Relaxed structures from a DFT study of interstitial Al in Ge4Se3S (P-1)

They can include metastable forms and reference structures, such as a clean host or a free molecule. Learned potentials proposed many of the starting structures, and made any amorphous part.

A periodic cell (AlGe32S8Se24, charge +3), relaxed in r2SCAN+rVV10:
65
Lattice="-11.7588 0.0165 -0.0215 3.5389 -2.9523 -10.8487 -3.7098 -11.5476 0.0072" pbc="T T T"
Ge -0.179 -13.27 -10.677
Ge -3.603 -10.414 -9.746
Ge -7.02 -7.581 -9.565
Se -2.414 -13.835 -9.468
Ge -5.884 -13.399 -9.506
Ge -1.093 -7.718 -9.509
Ge -4.536 -4.752 -9.458
Se -0.051 -10.994 -9.45
Ge -9.234 -10.589 -9.421
Ge 1.424 -4.899 -9.417
Se -7.08 -5.022 -9.268
Se -8.414 -13.761 -9.215
Se -6.017 -10.867 -9.216
Se -9.503 -8.041 -9.239
Se -3.616 -7.977 -9.236
Se -1.111 -5.176 -9.209
Al -1.244 -12.417 -7.965
Se -6.579 -7.906 -7.051
S -9.957 -5.111 -7.063
S -4.088 -5.149 -7.077
S -2.797 -11.057 -7.026
S -8.901 -10.874 -7.032
Se -1.852 -2.243 -6.965
Se -0.652 -7.919 -6.949
Ge -7.609 -4.731 -6.754
Se -7.69 -2.136 -6.795
Ge -8.802 -13.266 -6.695
Ge -6.516 -10.437 -6.723
Ge -9.887 -7.542 -6.726
Ge -4.069 -7.537 -6.74
Ge -1.716 -4.788 -6.718
Ge -12.501 -10.152 -5.852
Ge 0.391 -1.791 -5.875
Ge -4.375 -9.754 -4.317
Ge -8.818 -1.328 -4.251
Ge -2.035 -6.804 -4.18
Ge -10.17 -9.803 -4.096
Ge -7.924 -6.925 -4.141
Ge -11.211 -4.053 -4.102
Ge -5.461 -3.926 -4.138
Ge -3.232 -1.153 -4.137
S -1.987 -9.325 -3.877
Se -5.42 -6.485 -3.876
Se -10.086 -12.319 -3.771
Se -4.349 -12.261 -3.814
S -7.813 -9.367 -3.843
Se -11.267 -6.552 -3.825
S -8.851 -3.71 -3.766
S -3.073 -3.541 -3.797
Se -4.934 -9.276 -1.831
Se -2.478 -6.44 -1.673
Se -11.805 -3.667 -1.662
Se -9.298 -0.781 -1.701
Se -10.682 -9.408 -1.616
Se -8.337 -6.513 -1.578
Se -5.931 -3.62 -1.616
Se -3.496 -0.694 -1.633
Ge -13.149 -9.849 -1.452
Ge -7.455 -9.727 -1.46
Ge -4.973 -6.716 -1.392
Ge -8.443 -3.95 -1.352
Ge -2.609 -3.909 -1.428
Ge -10.846 -6.858 -1.273
Ge 0.038 -1.227 -1.221
Ge -5.99 -1.101 -1.231

A periodic cell (AlGe72S18Se54, charge +1), relaxed in r2SCAN+rVV10:
145
Lattice="7.2487 8.5952 -10.8559 7.1351 8.7137 10.8612 10.3895 -8.62 10.8881" pbc="T T T"
S 5.519 6.338 -7.097
Se 7.85 9.278 -7.001
Ge 7.89 6.722 -6.744
Ge 7.614 4.549 -4.209
Ge 10 7.575 -4.13
Se 4.209 5.018 -4.019
Se 10.092 5.02 -3.848
S 12.38 7.939 -3.798
Se 4.845 1.911 -1.858
Ge 4.72 4.37 -1.745
Se 7.074 5.054 -1.666
Se 9.434 7.914 -1.653
Ge 2.263 1.652 -1.623
Se 10.631 2.129 -1.645
Se 12.997 5.041 -1.63
Se 11.911 10.81 -1.645
Ge 8.108 1.77 -1.46
Ge 11.781 13.356 -1.459
Ge 13.998 1.792 -1.412
Ge 6.901 7.637 -1.447
Ge 12.84 7.58 -1.435
Ge 9.396 10.468 -1.373
Ge 10.504 4.652 -1.344
Ge 6.067 1.044 1.331
Ge 11.943 1.02 1.333
Ge 10.849 6.789 1.319
Ge 15.678 12.567 1.331
Ge 17.847 1.011 1.398
Ge 8.467 3.901 1.37
Ge 14.344 3.888 1.432
Ge 16.747 6.804 1.394
Ge 13.305 9.64 1.41
Se 9.438 0.649 1.606
Se 15.34 0.64 1.635
Se 3.545 0.708 1.555
Se 5.936 3.58 1.594
Se 11.828 3.555 1.622
Se 8.336 6.437 1.6
Se 14.229 6.43 1.615
Se 10.779 9.323 1.615
Se 13.163 12.186 1.565
Se 15.567 15.11 1.636
Se 16.651 9.348 1.655
Se 17.626 3.569 1.765
S 8.908 3.524 3.735
S 10.032 -2.251 3.781
S 4.122 -2.175 3.795
Se 6.461 0.707 3.825
Se 12.348 0.665 3.837
S 3.102 3.52 3.826
S 14.725 3.519 3.82
Se 11.257 6.449 3.816
S 7.879 9.299 3.788
S 13.753 9.283 3.788
Se 10.211 12.208 3.79
Se 16.061 12.245 3.846
Se 5.411 6.47 3.86
Se 17.094 6.504 3.912
Ge 12.742 12.619 4.039
Ge 12.41 -1.881 4.105
Ge 6.508 -1.835 4.128
Ge 3.131 1.05 4.053
Ge 8.985 1.11 4.09
Ge 14.855 1.084 4.123
Ge 5.51 3.924 4.088
Ge 11.296 3.897 4.11
Ge 13.786 6.843 4.107
Ge 7.936 6.867 4.106
Ge 10.262 9.654 4.101
Ge 16.133 9.685 4.142
Ge 17.068 3.942 4.262
Ge 19.605 7.049 4.319
Ge 12.085 -4.025 6.512
Ge 12.535 10.327 6.499
Ge 7.602 4.65 6.646
Ge 6.192 -4.015 6.73
Ge 8.632 -1.046 6.695
Ge 5.113 1.765 6.736
Ge 10.991 1.76 6.711
Ge 13.466 4.704 6.726
Ge 9.972 7.405 6.734
Ge 18.304 10.506 6.73
Ge 14.494 -0.961 6.777
Ge 16.853 1.818 6.772
Ge 19.335 4.762 6.774
Ge 15.815 7.537 6.752
S 9.997 4.965 6.912
Se 12.537 7.807 6.91
Se 8.712 -3.606 7.014
S 11.018 -0.667 6.991
Se 7.654 2.115 6.993
Se 13.541 2.142 6.989
Se 19.386 2.197 7.02
Se 6.664 7.958 7.013
Se 18.355 7.959 7.038
S 14.869 10.842 7.001
S 16.864 -0.625 7.084
S 15.851 5.103 7.069
S 21.723 5.118 7.074
S 20.685 10.882 7.08
Se 11.523 -3.355 9.039
Se 7.056 5.01 9.147
Se 9.291 -6.472 9.212
Se 8.126 -0.74 9.19
Se 10.647 2.079 9.221
Se 12.893 5.042 9.206
Se 15.395 7.953 9.239
Se 13.929 -0.68 9.252
Se 16.443 2.215 9.261
Ge 10.32 4.813 9.322
Se 18.815 5.082 9.251
Se 9.729 7.503 9.264
Se 21.286 7.971 9.274
Ge 11.352 -0.697 9.387
Ge 16.286 4.756 9.442
Ge 12.868 7.566 9.441
Ge 9.045 -3.962 9.508
Ge 8.136 1.795 9.501
Ge 13.92 1.866 9.504
Ge 7.184 7.514 9.502
Ge 18.773 7.618 9.545
Ge 13.029 -4.721 10.361
Ge 20.171 3.948 12.181
Ge 14.271 3.998 12.199
Ge 15.348 -1.778 12.272
Ge 17.821 1.039 12.317
Ge 11.925 1.134 12.341
Ge 16.715 6.825 12.278
Ge 22.617 6.81 12.284
Ge 10.845 6.862 12.276
Se 15.292 0.743 12.543
Se 17.667 3.582 12.482
Se 11.761 3.668 12.486
Se 14.192 6.522 12.505
Se 20.084 6.483 12.493
Se 12.816 -1.963 12.669
Al 12.671 -4.335 12.765
S 12.337 0.852 14.729
Se 14.707 3.66 14.707
Ge 14.75 1.129 15.031
Ge 17.227 4.043 14.952
Ge 11.332 4.1 14.976
Ge 14.502 -1.047 17.646
Ge 16.92 1.871 17.575
S 19.301 2.34 17.85

A periodic cell (AlGe72S18Se54, charge +1), relaxed in r2SCAN+rVV10:
145
Lattice="7.2487 8.5952 -10.8559 7.1351 8.7137 10.8612 10.3895 -8.62 10.8881" pbc="T T T"
S 5.521 6.346 -7.1
Se 7.846 9.289 -7.007
Ge 7.896 6.735 -6.752
Ge 7.621 4.538 -4.22
Ge 9.995 7.569 -4.133
Se 10.098 5.019 -3.852
S 12.379 7.928 -3.801
Se 4.843 1.922 -1.846
Ge 4.737 4.378 -1.737
Se 7.099 5.044 -1.673
Se 9.438 7.914 -1.652
Se 11.914 10.8 -1.651
Ge 2.259 1.683 -1.606
Se 10.628 2.128 -1.642
Se 12.997 5.031 -1.639
Ge 8.107 1.774 -1.461
Ge 6.909 7.632 -1.457
Ge 11.787 13.346 -1.453
Ge 13.99 1.781 -1.413
Ge 12.837 7.57 -1.433
Ge 9.399 10.462 -1.37
Ge 10.503 4.648 -1.34
Ge 6.061 1.043 1.326
Ge 11.935 1.025 1.32
Ge 10.845 6.795 1.312
Ge 15.678 12.565 1.327
Ge 17.839 1.017 1.386
Ge 8.476 3.9 1.381
Ge 14.346 3.884 1.434
Ge 16.744 6.809 1.381
Ge 13.309 9.647 1.401
Se 15.331 0.646 1.638
Se 3.538 0.714 1.566
Se 9.431 0.656 1.608
Se 5.942 3.576 1.588
Se 11.824 3.557 1.608
Se 8.33 6.438 1.6
Se 14.223 6.428 1.61
Se 10.783 9.328 1.602
Se 16.654 9.352 1.642
Se 13.158 12.19 1.569
Se 15.573 15.11 1.622
Se 17.623 3.575 1.75
S 4.124 -2.178 3.785
S 10.036 -2.243 3.786
Se 6.461 0.708 3.825
Se 12.345 0.672 3.831
S 3.1 3.529 3.835
S 8.909 3.526 3.755
S 14.723 3.522 3.825
Se 11.259 6.448 3.813
S 7.88 9.302 3.784
S 13.754 9.284 3.784
Se 10.209 12.219 3.792
Se 16.06 12.246 3.848
Se 5.41 6.472 3.853
Se 17.088 6.51 3.907
Ge 12.742 12.632 4.047
Ge 12.42 -1.871 4.095
Ge 6.511 -1.833 4.119
Ge 3.127 1.063 4.067
Ge 8.989 1.116 4.104
Ge 14.855 1.091 4.128
Ge 5.517 3.93 4.085
Ge 11.302 3.897 4.103
Ge 13.792 6.849 4.104
Ge 7.938 6.877 4.109
Ge 10.268 9.664 4.09
Ge 16.137 9.686 4.134
Ge 17.067 3.949 4.256
Ge 19.603 7.06 4.32
Ge 12.07 -4.02 6.524
Ge 12.531 10.329 6.506
Ge 6.191 -4.032 6.716
Ge 8.637 -1.06 6.715
Ge 5.104 1.752 6.724
Ge 10.983 1.756 6.725
Ge 7.602 4.648 6.671
Ge 13.448 4.705 6.73
Ge 19.352 4.743 6.75
Ge 9.979 7.376 6.713
Ge 15.811 7.537 6.739
Ge 18.29 10.507 6.728
Ge 14.489 -0.973 6.773
Ge 16.86 1.795 6.758
Se 14.589 -3.602 6.876
Se 12.542 7.808 6.918
Se 8.706 -3.616 7.024
S 11.024 -0.683 7.033
Se 7.638 2.116 6.994
Se 13.533 2.143 7.007
Se 19.396 2.185 7.016
S 10.004 4.94 6.95
Se 6.662 7.954 7.018
Se 18.349 7.965 7.029
S 14.872 10.836 6.996
S 16.869 -0.645 7.071
S 15.838 5.105 7.06
S 21.741 5.101 7.071
S 20.677 10.87 7.075
Se 11.504 -3.363 9.049
Se 9.279 -6.477 9.231
Se 8.115 -0.739 9.206
Se 10.613 2.102 9.209
Se 16.449 2.207 9.25
Se 7.061 5.01 9.172
Se 12.9 5.049 9.219
Se 18.818 5.081 9.234
Se 9.722 7.53 9.232
Se 15.405 7.955 9.231
Se 13.954 -0.699 9.259
Se 21.287 7.959 9.261
Ge 11.392 -0.74 9.423
Ge 10.336 4.838 9.364
Ge 16.292 4.757 9.431
Ge 9.025 -3.971 9.53
Ge 8.116 1.797 9.503
Ge 13.929 1.854 9.521
Ge 7.183 7.517 9.513
Ge 12.878 7.574 9.456
Ge 18.772 7.611 9.54
Ge 13.052 -4.703 10.374
Ge 14.269 3.999 12.195
Ge 20.168 3.953 12.179
Ge 15.344 -1.779 12.26
Ge 17.818 1.045 12.309
Ge 11.925 1.135 12.332
Ge 16.721 6.832 12.278
Ge 22.621 6.815 12.279
Ge 10.845 6.871 12.265
Se 15.292 0.742 12.533
Se 17.662 3.589 12.487
Se 11.758 3.667 12.485
Se 14.198 6.522 12.492
Se 20.09 6.486 12.479
Se 12.805 -1.958 12.668
Al 12.668 -4.33 12.775
S 12.332 0.855 14.728
Se 14.707 3.662 14.708
Ge 14.75 1.13 15.025
Ge 11.332 4.106 14.979
Ge 17.228 4.057 14.964
Ge 14.505 -1.069 17.633
Ge 16.909 1.867 17.591
S 19.295 2.34 17.861

A periodic cell (AlGe32S8Se24, charge +1), relaxed in r2SCAN+rVV10:
65
Lattice="-11.7588 0.0165 -0.0215 3.5389 -2.9523 -10.8487 -3.7098 -11.5476 0.0072" pbc="T T T"
Ge -11.905 -13.206 -9.711
Ge -4.502 -4.75 -9.694
Ge -5.899 -13.377 -9.492
Ge -6.928 -7.629 -9.542
Ge -9.391 -10.391 -9.39
Ge -1 -7.664 -9.401
Se -7.013 -5.047 -9.377
Ge 1.386 -4.711 -9.386
Se -8.398 -13.836 -9.302
Ge -3.511 -10.587 -9.337
Se -9.451 -7.838 -9.309
Se -2.598 -13.712 -9.215
Se -0.185 -10.735 -9.205
Se -6.059 -10.874 -9.096
Se -3.517 -8.052 -9.148
Se -1.108 -5.11 -9.116
S -3.982 -5.255 -7.192
Se -7.726 -1.958 -7.182
Ge -7.624 -4.405 -7.096
S -3.057 -10.891 -6.968
S -9.138 -10.326 -6.996
Se -6.506 -7.847 -7.008
S -9.817 -5.021 -7.044
Se -1.797 -2.198 -6.979
Ge -8.872 -13.244 -6.893
Se -0.544 -7.973 -6.915
Ge -2.967 -13.314 -6.681
Ge -0.65 -10.509 -6.66
Ge -9.718 -7.769 -6.745
Ge -3.986 -7.689 -6.683
Ge -1.586 -4.7 -6.656
Ge -6.755 -10.373 -6.62
Ge -5.499 -3.976 -5.967
Ge -4.375 -9.801 -4.094
Ge -10.288 -9.748 -4.078
Ge -2.023 -6.961 -4.071
Ge -11.277 -3.994 -4.127
Ge -9.012 -1.167 -4.143
Ge -3.134 -1.227 -4.093
Ge -7.952 -6.936 -4.041
Se -10.203 -12.316 -3.851
Se -4.332 -12.349 -3.817
S -2.001 -9.383 -3.763
Se -11.258 -6.525 -3.787
S -8.89 -3.583 -3.815
S -7.906 -9.336 -3.725
Se -5.379 -6.731 -3.641
Al -5.078 -4.373 -3.597
S -2.921 -3.652 -3.649
Se -9.448 -0.688 -1.652
Se -4.889 -9.494 -1.558
Se -10.8 -9.366 -1.588
Se -11.751 -3.623 -1.62
Se -3.583 -0.713 -1.596
Se -8.367 -6.452 -1.55
Se -2.432 -6.546 -1.535
Se -5.984 -3.59 -1.549
Ge -13.32 -9.698 -1.404
Ge -8.523 -3.926 -1.439
Ge -6.069 -1.039 -1.369
Ge -7.43 -9.741 -1.34
Ge -10.872 -6.829 -1.276
Ge -0.185 -1.109 -1.319
Ge -2.473 -4.013 -1.233
Ge -4.932 -6.998 -1.121

A periodic cell (AlGe72S18Se54, charge +1), relaxed in r2SCAN+rVV10:
145
Lattice="7.2487 8.5952 -10.8559 7.1351 8.7137 10.8612 10.3895 -8.62 10.8881" pbc="T T T"
S 5.523 6.39 -7.044
Se 7.899 9.336 -6.992
Ge 7.911 6.761 -6.715
Ge 7.591 4.61 -4.108
Ge 10.057 7.519 -4.078
Ge 12.367 10.368 -4.063
Se 10.115 4.974 -3.813
S 12.439 7.938 -3.776
S 11.482 13.68 -3.657
Se 9.071 10.579 -3.637
Se 10.621 2.094 -1.619
Se 4.708 2.173 -1.649
Se 13.025 5.039 -1.614
Se 7.117 5.052 -1.61
Se 9.556 7.779 -1.557
Ge 2.18 1.86 -1.477
Se 12.009 10.766 -1.541
Ge 8.087 1.817 -1.424
Ge 13.946 1.839 -1.43
Ge 4.611 4.702 -1.378
Ge 6.995 7.582 -1.395
Ge 12.863 7.584 -1.408
Ge 10.524 4.634 -1.313
Ge 11.926 13.321 -1.263
Ge 9.511 10.282 -1.123
Ge 16.614 6.992 1.154
Ge 12.001 1.046 1.385
Ge 17.884 0.979 1.392
Ge 6.111 1.082 1.352
Ge 8.516 3.947 1.441
Ge 14.362 3.945 1.384
Ge 10.834 6.827 1.369
Ge 15.677 12.632 1.373
Se 17.747 3.593 1.474
Ge 13.286 9.686 1.456
Se 15.383 0.649 1.649
Se 3.595 0.726 1.601
Se 5.987 3.624 1.649
Se 14.152 6.481 1.605
Se 16.562 9.497 1.576
Se 9.493 0.695 1.654
Se 11.875 3.58 1.68
Se 8.324 6.472 1.666
Se 10.746 9.357 1.676
Se 13.163 12.232 1.654
Se 15.575 15.173 1.653
S 3.153 3.419 3.633
Se 17.015 6.67 3.698
S 10.06 -2.211 3.812
S 4.135 -2.117 3.784
S 14.908 3.549 3.801
S 8.948 3.566 3.818
Ge 17.152 4.211 3.755
S 7.822 9.345 3.836
S 13.711 9.348 3.822
Se 12.443 0.708 3.879
Se 6.5 0.766 3.854
Se 11.243 6.497 3.875
Se 10.188 12.261 3.878
Se 16.11 12.278 3.867
Ge 12.451 -1.86 4.142
Ge 6.493 -1.792 4.136
Ge 3.194 0.916 4.093
Ge 9.024 1.141 4.141
Ge 14.971 1.072 4.138
Ge 5.569 3.98 4.137
Ge 13.768 6.931 4.135
Ge 16.113 9.737 4.1
Ge 11.322 3.959 4.178
Ge 7.875 6.926 4.162
Ge 10.209 9.709 4.169
Ge 12.716 12.675 4.15
Ge 19.291 4.664 4.891
Ge 6.177 -3.972 6.731
Ge 12.081 -3.979 6.714
Ge 8.683 -1.005 6.711
Ge 11.028 1.798 6.721
Ge 13.506 4.746 6.701
Ge 9.915 7.577 6.726
Ge 12.387 10.537 6.728
Ge 18.246 10.493 6.732
Ge 14.559 -1.01 6.769
Ge 16.908 1.763 6.828
Ge 7.612 4.763 6.752
Ge 21.664 7.516 6.792
Ge 15.798 7.557 6.754
Se 8.716 -3.559 6.975
Se 14.607 -3.565 7.021
S 11.066 -0.629 7.043
Se 7.652 2.209 7.013
Se 13.56 2.201 7.013
S 9.994 5.149 7.042
S 15.893 5.13 7.04
Se 18.332 7.921 6.981
Se 12.436 7.986 7.002
S 16.945 -0.645 7.117
S 14.768 10.907 7.069
S 20.633 10.903 7.064
Al 19.721 4.331 7.274
Se 9.217 -6.431 9.213
Se 11.622 -3.522 9.201
Se 8.141 -0.654 9.217
Se 14.013 -0.666 9.248
Se 10.58 2.242 9.21
Se 12.976 5.111 9.183
Se 9.473 8.036 9.218
Se 15.364 7.994 9.24
Se 16.429 2.227 9.291
Se 7.16 5.113 9.262
Se 18.792 5.099 9.325
Se 21.231 8.007 9.267
Ge 11.482 -0.975 9.413
Ge 10.446 4.785 9.415
Ge 16.243 4.767 9.415
Ge 9.107 -3.892 9.461
Ge 8.067 1.887 9.513
Ge 13.915 1.868 9.535
Ge 12.854 7.633 9.501
Ge 6.979 7.653 9.51
Ge 18.722 7.67 9.485
Ge 13.027 -4.677 12.053
Ge 15.35 -1.728 12.242
Ge 14.291 4.084 12.182
Ge 11.876 1.269 12.33
Ge 20.179 3.958 12.266
Ge 22.632 6.808 12.329
Ge 10.871 6.88 12.293
Ge 16.751 6.869 12.311
Se 12.834 -2.19 12.415
Ge 17.721 1.07 12.365
Se 11.751 3.825 12.367
Se 17.662 3.613 12.519
Se 20.103 6.503 12.517
Se 14.216 6.602 12.504
Se 15.179 0.782 12.575
S 12.128 1.279 14.692
Se 14.701 3.76 14.699
Se 15.724 -2.127 14.753
Ge 12.321 -1.632 14.826
Ge 11.425 3.985 14.906
Ge 17.227 4.079 14.998
Ge 14.503 1.243 15.057
Ge 16.871 1.921 17.585
Se 16.93 -0.637 17.898
S 19.262 2.306 17.913

A periodic cell (AlGe32S8Se24, charge +3), relaxed in HSE06:
65
Lattice="-11.7588 0.0165 -0.0215 3.5389 -2.9523 -10.8487 -3.7098 -11.5476 0.0072" pbc="T T T"
Ge -3.894 -10.394 -10.511
Ge -1.287 -7.318 -10.46
Ge -11.815 -13.425 -9.543
Ge -5.846 -13.443 -9.536
Se -0.168 -10.835 -9.481
Ge -9.245 -10.52 -9.453
Ge -6.996 -7.569 -9.524
Ge 1.308 -4.755 -9.47
Se -6.095 -10.896 -9.322
Se -3.432 -8.187 -9.282
Se -9.469 -8.018 -9.264
Se -1.22 -5.062 -9.291
Ge -4.549 -4.822 -9.339
Se -8.34 -13.848 -9.221
Se -2.51 -13.763 -9.207
Se -7.082 -5.062 -9.2
Al -1.79 -9.584 -8.217
S -8.873 -10.913 -7.083
S -10.008 -5.148 -7.107
Se -6.573 -7.976 -6.983
Se -1.678 -2.212 -7.032
Se -7.646 -2.097 -7.046
S -4.093 -5.05 -6.923
Ge -8.824 -13.308 -6.754
Ge -6.464 -10.535 -6.766
Se -0.648 -8.037 -6.784
Ge -9.863 -7.567 -6.775
Ge -7.66 -4.651 -6.762
S -2.858 -10.902 -6.739
Ge -1.665 -4.764 -6.737
Ge 0.859 -1.858 -6.7
Ge -4.184 -7.367 -6.169
Ge -12.597 -10.306 -5.49
Ge -7.722 -7.139 -4.56
Ge -5.244 -4.078 -4.443
Ge -3.051 -1.212 -4.183
Ge -10.102 -9.82 -4.094
Ge -4.415 -9.805 -4.116
Ge -1.982 -6.866 -4.104
Ge -11.296 -3.952 -4.124
Ge -8.914 -1.218 -4.031
S -7.7 -9.474 -3.907
Se -5.293 -6.581 -3.897
Se -11.243 -6.5 -3.857
S -2.936 -3.636 -3.87
Se -10.119 -12.342 -3.793
Se -4.259 -12.317 -3.81
S -8.914 -3.61 -3.745
S -2.029 -9.299 -3.642
Se -8.402 -6.435 -1.791
Se -6.004 -3.56 -1.74
Se -3.501 -0.755 -1.657
Se -4.805 -9.498 -1.636
Se -10.669 -9.382 -1.629
Se -2.349 -6.489 -1.622
Se -11.814 -3.584 -1.622
Se -9.372 -0.745 -1.568
Ge -7.326 -9.79 -1.518
Ge -2.549 -3.953 -1.496
Ge -10.889 -6.852 -1.353
Ge -8.52 -3.914 -1.38
Ge -0.146 -1.065 -1.289
Ge -6 -1.022 -1.292
Ge -13.12 -9.799 -1.222
Ge -4.727 -7.052 -1.065

A periodic cell (AlGe32S8Se24, charge +1), relaxed in HSE06:
65
Lattice="-11.7588 0.0165 -0.0215 3.5389 -2.9523 -10.8487 -3.7098 -11.5476 0.0072" pbc="T T T"
Ge -11.809 -13.382 -9.503
Ge -5.919 -13.406 -9.455
Ge -1.079 -7.66 -9.477
Ge -6.984 -7.61 -9.485
Ge -9.333 -10.487 -9.38
Ge -3.458 -10.545 -9.432
Ge 1.3 -4.789 -9.385
Se -2.546 -13.799 -9.205
Se -5.975 -10.887 -9.17
Se -0.098 -10.875 -9.193
Se -9.476 -7.96 -9.174
Se -3.587 -8.008 -9.226
Se -1.21 -5.135 -9.196
Se -8.458 -13.584 -9.056
Se -7.174 -5.07 -9.09
Al -4.871 -4.405 -8.917
S -3.01 -10.907 -7.059
S -8.932 -10.771 -6.983
Se -6.531 -7.968 -6.988
Se -0.679 -7.982 -6.972
S -4.02 -5.182 -6.975
S -10.081 -5.097 -7.01
Se -1.749 -2.208 -6.966
Se -7.694 -2.149 -6.97
Ge -2.958 -13.314 -6.742
Ge -6.523 -10.488 -6.674
Ge -0.636 -10.514 -6.728
Ge -4.009 -7.637 -6.727
Ge -9.941 -7.513 -6.672
Ge -1.605 -4.747 -6.705
Ge -8.874 -13.152 -6.569
Ge -7.735 -4.693 -6.586
Ge -9.029 -1.194 -4.434
Ge -5.293 -4.163 -4.281
Ge -10.262 -9.745 -4.116
Ge -7.841 -7.1 -4.106
Ge -2.002 -6.905 -4.057
Ge 0.401 -4 -4.076
Ge -3.106 -1.255 -4.098
Se -10.231 -12.332 -3.952
Ge -4.418 -9.734 -4.036
Se -5.284 -6.676 -3.865
S -8.973 -3.505 -3.856
Se -4.331 -12.308 -3.755
S -7.869 -9.52 -3.827
Se -11.208 -6.515 -3.774
S -2.959 -3.673 -3.805
S -2.039 -9.308 -3.703
Se -5.894 -3.859 -1.802
Se -9.579 -0.504 -1.826
Ge -5.918 -1.422 -1.689
Se -10.794 -9.445 -1.616
Se -4.985 -9.416 -1.568
Se -8.128 -6.899 -1.593
Se -2.431 -6.484 -1.573
Ge -8.464 -4.045 -1.554
Se -11.814 -3.584 -1.597
Se -3.602 -0.792 -1.595
Ge -7.555 -9.566 -1.411
Ge -13.326 -9.519 -1.367
Ge -2.595 -3.952 -1.4
Ge -10.639 -6.932 -1.281
Ge -4.946 -6.884 -1.322
Ge -0.282 -1.107 -1.268
Ge -8.011 -1.808 -0.468

A periodic cell (AlGe32S8Se24, charge +3), relaxed in DD-RSH-CAM:
65
Lattice="-11.7588 0.0165 -0.0215 3.5389 -2.9523 -10.8487 -3.7098 -11.5476 0.0072" pbc="T T T"
Ge -3.889 -10.392 -10.519
Ge -1.288 -7.324 -10.468
Ge -11.815 -13.426 -9.551
Ge -5.845 -13.446 -9.544
Se -0.166 -10.834 -9.477
Ge -9.238 -10.527 -9.455
Ge -6.998 -7.57 -9.539
Ge 1.309 -4.759 -9.475
Se -6.093 -10.896 -9.319
Se -3.436 -8.185 -9.278
Se -9.472 -8.021 -9.266
Se -1.221 -5.067 -9.287
Ge -4.547 -4.827 -9.344
Se -8.341 -13.849 -9.219
Se -2.512 -13.764 -9.206
Se -7.084 -5.06 -9.198
Al -1.794 -9.585 -8.212
S -8.872 -10.913 -7.075
S -10.009 -5.147 -7.103
Se -6.57 -7.977 -6.989
Se -1.678 -2.21 -7.031
Se -7.647 -2.095 -7.044
S -4.089 -5.052 -6.922
Ge -6.462 -10.537 -6.753
Se -0.65 -8.033 -6.782
Ge -9.861 -7.568 -6.768
Ge -7.661 -4.652 -6.752
Ge -8.822 -13.308 -6.743
S -2.863 -10.898 -6.731
Ge -1.662 -4.765 -6.726
Ge 0.862 -1.854 -6.69
Ge -4.178 -7.372 -6.161
Ge -12.599 -10.306 -5.48
Ge -7.725 -7.138 -4.576
Ge -5.244 -4.077 -4.459
Ge -3.051 -1.214 -4.194
Ge -10.101 -9.82 -4.103
Ge -4.418 -9.801 -4.124
Ge -1.986 -6.865 -4.113
Ge -11.298 -3.95 -4.135
Ge -8.911 -1.218 -4.042
S -7.698 -9.474 -3.911
Se -5.296 -6.58 -3.891
Se -11.245 -6.5 -3.859
S -2.935 -3.636 -3.875
Se -10.114 -12.345 -3.795
Se -4.257 -12.318 -3.81
S -8.915 -3.611 -3.753
S -2.034 -9.295 -3.637
Se -8.402 -6.431 -1.8
Se -6.008 -3.559 -1.747
Se -3.498 -0.756 -1.657
Se -4.804 -9.498 -1.634
Se -10.668 -9.383 -1.63
Se -2.346 -6.488 -1.621
Se -11.813 -3.586 -1.621
Se -9.368 -0.746 -1.571
Ge -7.327 -9.787 -1.517
Ge -2.553 -3.951 -1.494
Ge -8.526 -3.909 -1.38
Ge -10.889 -6.851 -1.347
Ge -0.145 -1.062 -1.279
Ge -6 -1.021 -1.282
Ge -13.122 -9.797 -1.209
Ge -4.728 -7.05 -1.052

A periodic cell (AlGe32S8Se24, charge +1), relaxed in DD-RSH-CAM:
65
Lattice="-11.7588 0.0165 -0.0215 3.5389 -2.9523 -10.8487 -3.7098 -11.5476 0.0072" pbc="T T T"
Ge -11.805 -13.38 -9.518
Ge -5.918 -13.409 -9.466
Ge -1.074 -7.655 -9.487
Ge -6.98 -7.606 -9.496
Ge -9.332 -10.494 -9.383
Ge -3.463 -10.549 -9.436
Ge 1.305 -4.796 -9.384
Se -2.544 -13.8 -9.205
Se -5.982 -10.888 -9.174
Se -0.102 -10.87 -9.193
Se -9.474 -7.964 -9.173
Se -3.583 -8.007 -9.228
Se -1.212 -5.127 -9.203
Se -7.175 -5.066 -9.082
Se -8.455 -13.589 -9.048
Al -4.87 -4.412 -8.891
S -3.006 -10.903 -7.056
S -8.928 -10.767 -6.979
Se -6.539 -7.967 -6.986
Se -0.686 -7.989 -6.97
S -4.019 -5.184 -6.95
S -10.083 -5.093 -6.998
Se -7.696 -2.151 -6.972
Se -1.755 -2.214 -6.967
Ge -2.962 -13.31 -6.736
Ge -6.517 -10.486 -6.664
Ge -0.631 -10.518 -6.714
Ge -4.012 -7.639 -6.718
Ge -9.946 -7.51 -6.664
Ge -1.6 -4.753 -6.696
Ge -8.873 -13.148 -6.554
Ge -7.735 -4.692 -6.568
Ge -9.03 -1.202 -4.449
Ge -5.292 -4.163 -4.293
Ge -10.268 -9.742 -4.125
Ge -4.42 -9.727 -4.052
Ge -7.842 -7.101 -4.121
Ge -2.004 -6.909 -4.064
Ge 0.395 -3.996 -4.082
Ge -3.092 -1.249 -4.109
Se -10.221 -12.33 -3.959
Se -5.285 -6.678 -3.865
S -8.972 -3.523 -3.878
Se -4.316 -12.296 -3.762
S -7.872 -9.52 -3.83
Se -11.208 -6.512 -3.774
S -2.96 -3.667 -3.813
S -2.04 -9.312 -3.708
Se -5.888 -3.856 -1.806
Se -9.589 -0.5 -1.834
Ge -5.916 -1.407 -1.678
Se -10.791 -9.451 -1.609
Se -4.982 -9.422 -1.57
Se -8.136 -6.883 -1.599
Se -2.431 -6.483 -1.571
Ge -8.462 -4.056 -1.574
Se -11.813 -3.594 -1.587
Se -3.588 -0.786 -1.6
Ge -7.552 -9.575 -1.411
Ge -13.328 -9.518 -1.363
Ge -2.596 -3.948 -1.398
Ge -10.65 -6.934 -1.271
Ge -4.948 -6.883 -1.311
Ge -0.287 -1.11 -1.263
Ge -8.023 -1.805 -0.455
